Relaxed structures: P63/mmc Sr(10-11) on Pm-3n Mo3Ge(110)

2 cells of Sr(10-11) on 2 of Mo3Ge(110), with [1-210] along [1-11]; the film is strained by +4.8% and −4.1% in the plane and −0.1% along its normal. The learned potential PET-MAD placed the film on the substrate, for up to three pairs of terminations. DFT then relaxed up to 6 Å on each side of the interface, with the rest of the substrate held and the rest of the film rigid, and the same atoms of each slab alone.

The interface (Ge16Mo48Sr16), relaxed in r2SCAN+rVV10:
80
Lattice="4.9318 6.9746 0 -4.9318 6.9746 0 0 0 38.4" pbc="T T F"
Ge -2.464 3.52 6.766
Ge 2.468 3.52 6.766
Ge 0.006 6.944 6.764
Ge 0.006 13.919 6.764
Mo 0.003 4.245 7.516
Mo -2.461 6.223 7.523
Mo 2.471 6.223 7.523
Mo 0.003 11.219 7.516
Mo -1.229 1.745 8.43
Mo -3.695 8.721 8.43
Mo -1.229 8.72 8.43
Mo 1.237 8.721 8.43
Mo 0.002 6.04 9.248
Mo 0.002 13.015 9.248
Mo -2.464 4.424 9.252
Mo 2.468 4.424 9.252
Ge 0.004 3.49 10.125
Ge -2.462 6.976 10.126
Ge 2.47 6.976 10.126
Ge 0.004 10.464 10.125
Mo 0.002 0.881 10.978
Mo 0.002 7.855 10.978
Mo -2.463 9.583 10.979
Mo 2.469 9.583 10.979
Mo -3.699 5.231 11.851
Mo -1.233 5.231 11.851
Mo 1.233 5.231 11.851
Mo 3.699 5.231 11.851
Mo 0 2.615 12.722
Mo -2.466 7.846 12.722
Mo 2.466 7.846 12.722
Mo 0 9.59 12.722
Ge 0 0 13.594
Ge -2.466 3.487 13.594
Ge 2.466 3.487 13.594
Ge 0 6.975 13.594
Mo 0.001 4.4 14.451
Mo -2.467 6.061 14.454
Mo 2.467 6.064 14.452
Mo -0.001 11.375 14.452
Mo -1.232 1.744 15.332
Mo 1.233 1.746 15.334
Mo -1.233 8.717 15.336
Mo 1.233 8.718 15.334
Mo -2.464 4.315 16.221
Mo 2.466 4.321 16.213
Mo -0.001 6.141 16.215
Mo 0.001 13.122 16.218
Ge -0.001 3.471 16.993
Ge -2.468 6.984 16.991
Ge 2.468 6.996 16.992
Ge 0.002 10.45 16.99
Mo 0.003 0.913 18.119
Mo 0 7.877 18.112
Mo 2.469 9.546 18.126
Mo -2.466 9.561 18.105
Mo 1.234 5.234 18.646
Mo 3.703 5.239 18.643
Mo -1.234 5.227 18.657
Mo 1.232 12.199 18.655
Mo -2.441 7.664 19.533
Mo 0.004 9.773 19.538
Mo -0.01 2.834 19.552
Mo 2.449 7.627 19.559
Sr 2.525 3.603 21.504
Sr -4.862 6.929 21.523
Sr -0.069 6.85 21.599
Sr 2.398 10.453 21.612
Sr 0.207 3.301 24.77
Sr 2.656 6.835 24.792
Sr -0.333 9.857 25.08
Sr -2.793 6.358 25.174
Sr 0.182 6.32 27.947
Sr 2.648 9.807 27.947
Sr -3.048 9.166 28.42
Sr -0.582 12.654 28.42
Sr -2.461 5.714 31.189
Sr 0.005 9.201 31.189
Sr -0.682 1.636 31.617
Sr 1.784 5.123 31.617

The strained slab of P63/mmc Sr(10-11) alone (Sr16), relaxed in r2SCAN+rVV10:
16
Lattice="4.9318 6.9746 0 -4.9318 6.9746 0 0 0 24" pbc="T T F"
Sr -4.556 7.361 6.915
Sr -2.08 10.843 6.927
Sr -0.193 6.922 7.342
Sr 2.264 10.419 7.348
Sr 0.324 3.429 10.144
Sr 2.796 6.909 10.143
Sr -2.848 6.345 10.584
Sr -0.377 9.825 10.591
Sr 0.224 6.372 13.415
Sr 2.69 9.859 13.415
Sr -3.006 9.218 13.888
Sr -0.54 12.705 13.888
Sr -2.418 5.765 16.657
Sr 0.048 9.252 16.657
Sr -0.639 1.688 17.085
Sr 1.826 5.175 17.085

The interface (Ge16Mo48Sr16), relaxed in r2SCAN+rVV10:
80
Lattice="4.9318 6.9746 0 -4.9318 6.9746 0 0 0 38.4" pbc="T T F"
Mo 0.162 4.133 6.703
Mo -2.332 6.33 6.707
Mo 2.599 6.33 6.707
Mo 0.162 11.107 6.703
Mo 1.219 1.722 7.57
Mo -1.245 1.771 7.57
Mo -1.245 8.745 7.57
Mo 1.219 8.697 7.57
Mo -2.475 4.404 8.121
Mo 2.457 4.404 8.121
Mo -0.013 6.061 8.117
Mo -0.013 13.036 8.117
Ge -0.003 3.504 9.207
Ge -2.469 6.961 9.208
Ge 2.462 6.961 9.208
Ge -0.003 10.479 9.207
Mo -0.001 0.849 9.992
Mo -0.001 7.823 9.992
Mo -2.465 9.613 9.993
Mo 2.467 9.613 9.993
Mo -3.698 5.23 10.856
Mo -1.233 5.231 10.858
Mo 1.234 5.23 10.856
Mo 3.699 5.231 10.858
Mo 0 2.615 11.735
Mo -2.466 7.846 11.735
Mo 2.466 7.846 11.735
Mo 0 9.59 11.735
Ge 0 0 12.606
Ge -2.466 3.487 12.606
Ge 2.466 3.487 12.606
Ge 0 6.975 12.606
Mo 0 4.359 13.478
Mo -2.466 6.103 13.478
Mo 2.466 6.103 13.478
Mo 0 11.334 13.478
Mo -3.698 8.714 14.336
Mo -1.238 8.715 14.338
Mo 1.234 8.715 14.337
Mo 3.694 8.715 14.338
Mo -2.466 4.356 15.2
Mo 2.467 4.354 15.199
Mo 0.001 6.106 15.2
Mo 0.001 13.079 15.199
Ge 0.001 3.492 16.052
Ge -2.464 6.976 16.076
Ge 2.466 6.974 16.072
Ge 0 10.463 16.055
Mo 0 0.925 16.954
Mo 0.001 7.901 16.962
Mo -2.466 9.528 16.97
Mo 2.464 9.529 16.967
Mo -3.692 5.222 17.769
Mo -1.244 5.22 17.773
Mo 1.238 5.224 17.768
Mo 3.69 5.22 17.767
Mo -0.004 2.735 18.582
Mo 0.001 9.71 18.596
Mo -2.465 7.755 18.666
Mo 2.466 7.76 18.655
Ge 0.004 0.046 19.496
Ge -0.008 7.016 19.505
Ge 2.462 10.348 19.525
Ge -2.466 10.357 19.516
Sr 2.489 5.88 21.299
Sr -2.502 5.832 21.361
Sr 0.074 2.356 21.685
Sr -0.095 9.294 21.752
Sr 0.199 5.989 24.903
Sr 2.655 9.516 25.006
Sr -0.319 12.584 25.168
Sr -2.777 9.068 25.332
Sr -2.283 5.553 28.185
Sr 0.182 9.04 28.185
Sr -0.582 1.424 28.658
Sr 1.884 4.911 28.658
Sr -2.46 8.433 31.428
Sr 0.006 11.921 31.428
Sr -0.681 4.356 31.855
Sr 1.784 7.843 31.855

The interface (Ge16Mo48Sr16), relaxed in r2SCAN+rVV10:
80
Lattice="4.9318 6.9746 0 -4.9318 6.9746 0 0 0 40.32" pbc="T T F"
Ge 0.005 6.923 7.192
Ge 0.005 13.898 7.192
Mo -2.461 6.343 8.009
Mo 2.47 6.343 8.009
Mo 0.005 4.271 8.084
Mo 0.005 11.246 8.084
Mo -1.205 1.714 8.921
Mo 1.21 1.716 8.924
Mo -1.205 8.689 8.921
Mo 1.21 8.69 8.924
Mo -2.466 4.377 9.533
Mo 2.465 4.378 9.533
Mo 0 6.028 9.691
Mo 0 13.003 9.691
Ge 0.001 3.48 10.597
Ge -2.463 6.945 10.591
Ge 2.469 6.945 10.591
Ge 0.001 10.455 10.597
Mo 0.001 0.874 11.43
Mo 0.001 7.849 11.43
Mo -2.466 9.604 11.39
Mo 2.466 9.604 11.39
Mo -1.24 5.219 12.287
Mo 1.235 5.219 12.286
Mo -1.24 12.194 12.287
Mo 1.235 12.193 12.286
Mo 0 2.615 13.152
Mo -2.466 7.846 13.152
Mo 2.466 7.846 13.152
Mo 0 9.59 13.152
Ge 0 0 14.024
Ge -2.466 3.487 14.024
Ge 2.466 3.487 14.024
Ge 0 6.975 14.024
Mo 0 4.359 14.896
Mo -2.466 6.103 14.896
Mo 2.466 6.103 14.896
Mo 0 11.334 14.896
Mo -1.223 1.737 15.757
Mo 1.224 1.736 15.757
Mo -1.223 8.71 15.757
Mo 1.224 8.709 15.757
Mo -2.465 4.337 16.615
Mo 2.468 4.336 16.616
Mo 0.001 6.122 16.628
Mo 0.001 13.1 16.628
Ge -2.467 6.988 17.442
Ge 2.469 6.984 17.441
Ge 0.001 3.418 17.483
Ge 0.001 10.393 17.482
Mo -2.463 9.489 18.382
Mo 2.465 9.488 18.378
Mo 0 0.865 18.605
Mo 0.001 7.834 18.603
Mo -3.682 5.211 19.062
Mo -1.247 5.217 19.064
Mo 1.253 5.211 19.065
Mo 3.683 5.208 19.068
Mo -2.469 7.759 20.014
Mo 2.475 7.758 20.008
Mo 0.004 2.82 20.134
Mo 0.002 9.769 20.135
Ge -2.465 3.55 20.838
Ge 2.469 3.534 20.857
Sr 0.03 5.797 22.125
Sr 0.024 12.597 22.135
Sr 2.725 8.951 23.343
Sr -2.625 8.916 23.404
Sr 2.741 5.298 26.151
Sr -2.709 5.583 26.429
Sr 0.243 8.664 26.5
Sr -0.222 2.149 26.927
Sr 0.276 5.65 29.591
Sr -2.19 9.137 29.591
Sr 4.443 6.291 30.064
Sr 1.978 9.778 30.064
Sr 0.099 2.769 32.834
Sr -2.367 6.256 32.834
Sr 1.878 6.847 33.261
Sr -0.588 10.334 33.261
